Relaxed structures: Cmcm NaAlF4(010) on Ia-3 In2O3(110)

4 cells of NaAlF4(010) on 1 of In2O3(110), with [201] along [1-1-1]; the film is strained by −0.5% and −2.7% in the plane and +1.2% along its normal. The learned potential PET-MAD placed the film on the substrate, for up to three pairs of terminations. DFT then relaxed up to 6 Å on each side of the interface, with the rest of the substrate held and the rest of the film rigid, and the same atoms of each slab alone.

The strained slab of Cmcm NaAlF4(010) alone (24 Al, 96 F and 24 Na atoms), relaxed in r2SCAN+rVV10:
144
Lattice="8.7904 0 0 -2.9301 8.2877 0 0 0 33.6" pbc="T T F"
Na 7.253 0.942 6.742
Na 4.552 3.338 6.732
Na 1.392 5.086 6.741
Na -1.309 7.482 6.731
F 0.635 1.24 6.805
F 4.997 1.19 6.812
F 2.38 3.042 6.812
F 6.812 3.09 6.805
F -0.863 5.334 6.812
F 3.564 5.383 6.806
F 0.951 7.233 6.805
F 5.31 7.186 6.813
Al 4.437 0.065 8.029
Al 1.507 2.136 8.029
Al -1.424 4.209 8.03
Al 4.437 6.28 8.03
F 2.776 0.823 8.101
F 0.236 3.447 8.108
F 5.706 4.967 8.102
F 3.166 7.59 8.108
F 0.623 1.216 9.334
F 5.002 1.197 9.342
F 2.389 3.046 9.341
F 6.796 3.065 9.334
F -0.858 5.343 9.341
F 3.552 5.359 9.334
F 0.935 7.21 9.332
F 5.318 7.191 9.341
F 7.268 0.958 10.543
F 4.535 3.31 10.543
F 1.408 5.103 10.543
F -1.326 7.452 10.545
Al 0.042 0.062 10.611
Al 5.902 2.134 10.611
Al 2.972 4.206 10.611
Al 0.041 6.279 10.611
F 0.751 1.067 11.884
F 5.191 1.131 11.884
F 6.611 3.139 11.884
F 2.261 3.203 11.884
F 3.681 5.211 11.884
F -0.669 5.275 11.884
F 0.751 7.283 11.884
F 5.191 7.347 11.884
Na 2.972 1.1 12.272
Na 0.042 3.172 12.272
Na 5.902 5.244 12.272
Na 2.972 7.316 12.272
Na 0.041 0.064 13.856
Na 5.901 2.135 13.856
Na 2.971 4.207 13.856
Na 0.041 6.279 13.856
F 6.612 0.031 14.245
F 2.261 0.096 14.244
F 3.682 2.103 14.245
F -0.669 2.168 14.244
F 0.752 4.175 14.245
F 5.192 4.24 14.244
F -2.178 6.247 14.245
F 2.261 6.312 14.244
Al 2.97 1.099 15.517
Al 0.04 3.171 15.517
Al 5.9 5.243 15.517
Al 2.97 7.315 15.517
F 4.435 0.063 15.568
F 1.505 2.135 15.568
F -1.425 4.207 15.568
F 4.435 6.279 15.568
F 2.238 0.063 16.802
F 6.632 0.063 16.803
F -0.692 2.135 16.802
F 3.702 2.135 16.803
F 0.772 4.207 16.803
F 5.168 4.207 16.802
F -2.158 6.279 16.803
F 2.238 6.279 16.802
F 0.039 0.063 18.035
F 5.899 2.135 18.035
F 2.969 4.207 18.035
F 0.039 6.279 18.035
Al 7.365 1.1 18.087
Al 4.435 3.172 18.087
Al 1.505 5.244 18.087
Al -1.425 7.316 18.087
F 2.216 0.031 19.359
F 6.657 0.096 19.359
F -0.714 2.103 19.359
F 3.727 2.167 19.359
F 0.796 4.239 19.359
F 5.146 4.175 19.359
F 2.216 6.247 19.359
F -2.134 6.311 19.359
Na 4.437 0.064 19.747
Na 1.507 2.136 19.747
Na -1.423 4.208 19.747
Na 4.437 6.28 19.747
Na 7.366 1.099 21.331
Na 4.436 3.171 21.331
Na 1.506 5.243 21.331
Na -1.424 7.315 21.331
F 0.796 1.132 21.719
F 5.147 1.067 21.721
F 2.217 3.139 21.721
F 6.657 3.204 21.719
F -0.713 5.211 21.721
F 3.727 5.276 21.719
F 0.796 7.348 21.719
F 5.147 7.283 21.721
Al 4.436 0.062 22.99
F 2.971 1.099 23.044
Al 1.505 2.134 22.99
F 0.04 3.17 23.044
Al -1.425 4.206 22.99
F 5.901 5.242 23.044
Al 4.436 6.278 22.99
F 2.971 7.314 23.044
F 0.767 1.09 24.271
F 5.164 1.092 24.288
F 2.234 3.164 24.288
F 6.627 3.162 24.271
F -0.696 5.236 24.288
F 3.697 5.234 24.271
F 0.767 7.306 24.271
F 5.164 7.308 24.288
F 7.364 1.094 25.51
F 4.433 3.166 25.51
F 1.503 5.238 25.51
F -1.427 7.31 25.51
Al 0.043 0.064 25.593
Al 5.903 2.136 25.593
Al 2.973 4.208 25.593
Al 0.043 6.28 25.593
F 0.77 1.093 26.809
F 5.187 1.123 26.829
F 2.257 3.195 26.829
F 6.63 3.165 26.809
F 3.7 5.236 26.809
F -0.673 5.267 26.829
F 0.77 7.308 26.809
F 5.187 7.339 26.829
Na 2.978 1.108 26.869
Na 0.047 3.18 26.869
Na 5.908 5.252 26.869
Na 2.977 7.324 26.869

The interface (24 Al, 96 F, 48 In, 24 Na and 72 O atoms), relaxed in r2SCAN+rVV10:
264
Lattice="8.7904 0 0 -2.9301 8.2877 0 0 0 56" pbc="T T F"
O 5.238 4.043 6.849
O 7.971 2.082 6.907
O 3.271 1.745 7.079
In 1.256 2.319 7.147
O 2.665 6.654 7.078
In -1.455 4.167 7.269
In 1.458 8.286 7.261
O 0.714 4.318 7.361
In 4.649 6.015 7.438
O -2.014 6.248 7.381
In 4.574 2.972 8.59
O 5.415 0.959 8.834
O 0.418 7.234 8.775
O 0.979 1.196 8.871
In 7.533 1.316 8.925
In 1.666 5.467 8.851
O 3.728 4.884 9.08
O 4.901 7.501 9.074
O 6.699 3.355 9.156
In -1.678 7.342 9.171
O 3.621 2.295 10.43
O 0.862 4.142 10.37
In 4.191 0.141 10.507
O 6.532 5.861 10.674
In 4.378 6.213 10.734
In 1.471 2.06 10.768
O 2.234 6.554 10.77
O 8.112 1.843 11.002
In -1.255 3.996 10.983
O -0.832 8.263 11.055
In 1.661 5.041 12.275
O 5.007 0.755 12.356
O 3.887 4.938 12.416
O 5.007 7.531 12.352
In 4.199 2.83 12.516
In -1.662 6.974 12.516
O 6.29 3.239 12.616
O 1.973 2.9 12.676
O -0.429 5.159 12.679
In 7.129 1.175 12.756
O -0.69 8.175 13.987
O 1.973 6.181 14.051
In 4.199 6.355 14.07
O -0.429 2.224 14.246
In 4.395 0 14.31
In -1.465 4.144 14.31
O 6.29 6.064 14.374
O 6.55 0.113 14.633
In 1.661 1.933 14.551
O 3.887 2.107 14.57
O 6.29 3.129 15.941
O 3.887 5.387 15.945
In -1.269 7.113 15.864
O -0.429 5.049 16.005
In 7.522 1.314 16.105
In 1.661 5.458 16.105
O 1.973 3.35 16.204
O 0.853 0.757 16.268
In 4.199 3.247 16.345
O 0.853 7.533 16.264
O -2.24 6.439 17.639
O 3.783 8.286 17.576
In 7.129 4.283 17.658
O 3.62 1.735 17.835
In 1.465 2.072 17.899
In 4.395 6.216 17.899
O -0.69 2.408 17.963
In 1.661 8.149 18.14
O 5.007 4.146 18.222
O 2.24 5.992 18.158
In 7.522 0.897 19.453
O 2.077 3.387 19.53
O -0.853 4.899 19.533
O 0.957 0.794 19.593
In 4.199 2.83 19.693
In -1.662 6.974 19.693
O 0.429 7.383 19.793
O 5.431 1.015 19.857
In 1.269 5.319 19.934
O 4.903 7.044 19.853
O 7.833 2.037 21.228
In 1.269 2.211 21.247
O 5.17 4.031 21.164
O 2.501 6.368 21.424
In 4.395 0 21.488
In -1.465 4.144 21.488
O 3.36 1.92 21.551
In 4.592 6.077 21.728
O -1.973 6.25 21.747
O 0.69 4.257 21.811
In 4.605 2.972 23.022
O 0.968 1.217 23.112
O 0.413 7.277 23.125
O 5.445 0.893 23.166
In 7.529 1.31 23.255
In 1.66 5.461 23.277
O 6.726 3.384 23.436
O 3.773 4.903 23.428
O 4.9 7.486 23.406
In -1.675 7.383 23.519
O 3.606 2.251 24.733
O 0.818 4.123 24.721
In 4.188 0.134 24.825
O 6.51 5.859 24.996
In 1.474 2.059 25.066
In 4.363 6.207 25.102
O 2.218 6.564 25.144
O 8.133 1.807 25.295
In -1.268 4.003 25.329
O -0.851 8.285 25.464
In 1.663 4.941 26.58
O 3.786 4.904 26.647
O 4.911 0.747 26.74
In 4.181 2.84 26.768
O 6.295 3.108 26.827
In -1.702 6.937 26.792
O 5.069 7.532 26.814
In 6.972 1.067 26.877
O 2.016 2.841 26.984
O -0.357 5.363 26.989
Na 4.278 6.165 28.521
Na 1.26 8.021 28.635
Na 7.171 4.012 28.668
F 7.983 1.7 28.854
F 2.066 5.836 28.868
F -1.026 8.159 28.857
Na 1.457 2.076 28.96
F 6.537 6.102 29.033
F 3.748 1.885 29.134
F 4.863 4.109 29.107
F 3.394 8.225 29.201
F 0.428 3.974 29.364
Al 7.235 0.948 30.316
F 5.986 2.24 30.349
Al 4.334 3.026 30.345
Al 1.363 5.069 30.32
F 0.061 6.364 30.279
Al -1.56 7.161 30.272
F 2.695 3.829 30.43
F 5.666 8.048 30.386
F 2.05 0.044 31.493
F -0.594 2.009 31.461
F 2.307 6.157 31.453
F 3.781 1.908 31.646
F 4.94 4.147 31.621
F -2.118 6.063 31.593
F 6.465 0.117 31.705
F 0.609 4.318 31.773
F 1.475 2.079 32.803
F 7.178 3.936 32.813
F 4.406 6.237 32.813
F 1.31 8.063 32.814
Al 2.873 0.944 32.87
Al -0.056 3.039 32.87
Al 5.8 5.093 32.875
Al 2.871 7.171 32.865
F 3.581 1.948 34.146
F 8.021 2.012 34.146
F 0.65 4.019 34.146
F 5.091 4.084 34.146
F 6.511 6.091 34.146
F 2.161 6.156 34.146
F -0.769 8.227 34.146
F 3.581 8.163 34.146
Na 5.801 1.98 34.534
Na 2.871 4.052 34.534
Na -0.059 6.124 34.534
Na 5.801 8.196 34.534
Na 2.87 0.944 36.119
Na -0.06 3.016 36.119
Na 5.801 5.088 36.119
Na 2.87 7.16 36.119
F 0.651 0.911 36.508
F 5.091 0.976 36.506
F 2.161 3.048 36.506
F 6.512 2.983 36.508
F -0.769 5.12 36.506
F 3.581 5.055 36.508
F 0.651 7.127 36.508
F 5.091 7.192 36.506
F 7.264 0.943 37.83
Al 5.8 1.98 37.779
F 4.334 3.015 37.83
Al 2.869 4.051 37.779
F 1.404 5.087 37.83
Al -0.061 6.123 37.779
F -1.526 7.159 37.83
Al 5.8 8.195 37.779
F 0.671 0.944 39.065
F 5.067 0.943 39.064
F 2.137 3.015 39.064
F 6.532 3.015 39.065
F -0.793 5.087 39.064
F 3.602 5.087 39.065
F 0.671 7.159 39.065
F 5.067 7.159 39.064
F 2.869 0.943 40.297
Al 1.404 1.98 40.349
F -0.061 3.015 40.297
Al 7.265 4.052 40.349
F 5.799 5.087 40.297
Al 4.335 6.124 40.349
F 2.869 7.159 40.297
Al 1.404 8.196 40.349
F 5.046 0.912 41.622
F 0.696 0.976 41.622
F 2.115 2.983 41.622
F 6.556 3.048 41.622
F -0.815 5.055 41.622
F 3.626 5.12 41.622
F 5.046 7.127 41.622
F 0.696 7.191 41.622
Na 7.266 0.944 42.009
Na 4.336 3.016 42.009
Na 1.406 5.088 42.009
Na -1.524 7.16 42.009
Na 1.405 1.98 43.594
Na 7.266 4.052 43.594
Na 4.335 6.124 43.594
Na 1.405 8.195 43.594
F 7.977 1.947 43.983
F 3.626 2.012 43.981
F 5.047 4.019 43.983
F 0.696 4.084 43.981
F 2.116 6.091 43.983
F 6.556 6.156 43.981
F -0.814 8.163 43.983
F 3.626 8.228 43.981
Al 7.265 0.942 45.252
F 5.8 1.979 45.307
Al 4.335 3.014 45.252
F 2.87 4.051 45.307
Al 1.405 5.086 45.252
F -0.06 6.122 45.307
Al -1.525 7.158 45.252
F 5.8 8.194 45.307
F 3.597 1.97 46.534
F 0.666 4.042 46.534
F 6.527 6.114 46.534
F 3.597 8.186 46.534
F 7.993 1.972 46.551
F 5.063 4.044 46.551
F 2.133 6.116 46.551
F -0.797 8.188 46.551
F 1.403 1.974 47.773
F 7.263 4.046 47.773
F 4.333 6.118 47.773
F 1.403 8.19 47.773
Al 2.872 0.944 47.856
Al -0.058 3.016 47.856
Al 5.803 5.088 47.856
Al 2.872 7.16 47.856
F 3.6 1.973 49.071
Na 5.807 1.988 49.131
F 8.017 2.003 49.091
F 0.67 4.045 49.071
Na 2.877 4.06 49.131
F 5.087 4.075 49.091
Na -0.053 6.132 49.131
F 2.157 6.147 49.091
F 6.53 6.117 49.071
F -0.773 8.219 49.091
F 3.6 8.189 49.071
Na 5.807 8.204 49.131
